Relaxed surfaces of HgCd3Se4 (P-43m)

Miller indices refer to the conventional cell with roughly a = 6.2 Å. A slab's termination, or an adsorbate's site, needn't be the most stable one. Unless it was free, the lattice is the bulk crystal's, which may come from another functional.

A (100) slab with O added as an adsorbate (6 Cd, 2 Hg, 1 O and 8 Se atoms), relaxed in RPBE with the first 11 atoms held:
17
Lattice="6.3005 0 0 0 6.3005 0 0 0 26.9811" pbc="T T F"
Cd 3.15 0 7.213
Se 4.881 1.772 7.438
Se 1.42 4.528 7.438
Hg 0 0 9.044
Cd 3.15 3.15 9.095
Se 1.599 1.564 10.676
Se 4.702 4.737 10.676
Cd 0 3.15 12.201
Cd 3.15 0 12.28
Se 4.737 1.599 13.805
Se 1.564 4.702 13.805
Cd 3.264 3.312 15.339
Hg 6.282 6.248 15.457
O 2.781 2.034 17.129
Se 4.512 4.938 17.123
Se 1.38 1.057 17.6
Cd 5.82 2.847 17.611

A (100) slab with O added as an adsorbate (6 Cd, 2 Hg, 1 O and 8 Se atoms), relaxed in RPBE with the first 11 atoms held:
17
Lattice="6.3005 0 0 0 6.3005 0 0 0 26.9811" pbc="T T F"
Cd 3.15 0 7.213
Se 4.881 1.772 7.438
Se 1.42 4.528 7.438
Hg 0 0 9.044
Cd 3.15 3.15 9.095
Se 1.599 1.564 10.676
Se 4.702 4.737 10.676
Cd 0 3.15 12.201
Cd 3.15 0 12.28
Se 4.737 1.599 13.805
Se 1.564 4.702 13.805
O 4.381 2.722 15.146
Hg 6.16 6.128 15.487
Cd 2.523 3.557 16.054
Cd 5.636 3.111 17.173
Se 1.272 1.52 17.251
Se 4.266 5.231 17.325

A (100) slab with O added as an adsorbate (6 Cd, 2 Hg, 1 O and 8 Se atoms), relaxed in RPBE with the first 11 atoms held:
17
Lattice="6.3005 0 0 0 6.3005 0 0 0 26.9811" pbc="T T F"
Cd 3.15 0 7.213
Se 4.881 1.772 7.438
Se 1.42 4.528 7.438
Hg 0 0 9.044
Cd 3.15 3.15 9.095
Se 1.599 1.564 10.676
Se 4.702 4.737 10.676
Cd 0 3.15 12.201
Cd 3.15 0 12.28
Se 4.737 1.599 13.805
Se 1.564 4.702 13.805
Cd 3.322 3.331 15.323
Hg 6.187 6.185 15.517
Se 1.757 1.495 16.882
Se 4.425 4.938 17.179
Cd 6.189 3.168 17.481
O 2.488 0.829 18.261

A (100) slab (6 Cd, 2 Hg and 8 Se atoms), relaxed in RPBE with the first 11 atoms held:
16
Lattice="6.3005 0 0 0 6.3005 0 0 0 26.9811" pbc="T T F"
Cd 3.15 0 7.213
Se 4.881 1.772 7.438
Se 1.42 4.528 7.438
Hg 0 0 9.044
Cd 3.15 3.15 9.095
Se 1.599 1.564 10.676
Se 4.702 4.737 10.676
Cd 0 3.15 12.201
Cd 3.15 0 12.28
Se 4.737 1.599 13.805
Se 1.564 4.702 13.805
Hg 0.01 0.007 15.43
Cd 3.156 3.155 15.392
Se 1.775 1.425 17.044
Se 4.532 4.888 17.038
Cd 0.004 3.158 17.261

A (100) slab with CO added as an adsorbate (1 C, 6 Cd, 2 Hg, 1 O and 8 Se atoms), relaxed in RPBE with the first 11 atoms held:
18
Lattice="6.3005 0 0 0 6.3005 0 0 0 26.9811" pbc="T T F"
Cd 3.15 0 7.213
Se 4.881 1.772 7.438
Se 1.42 4.528 7.438
Hg 0 0 9.044
Cd 3.15 3.15 9.095
Se 1.599 1.564 10.676
Se 4.702 4.737 10.676
Cd 0 3.15 12.201
Cd 3.15 0 12.28
Se 4.737 1.599 13.805
Se 1.564 4.702 13.805
Hg 0.005 0.008 15.432
Cd 3.156 3.154 15.387
Se 1.774 1.424 17.038
Se 4.53 4.884 17.037
Cd 0.017 3.169 17.292
C 1.622 4.8 20.43
O 2.204 5.393 21.21
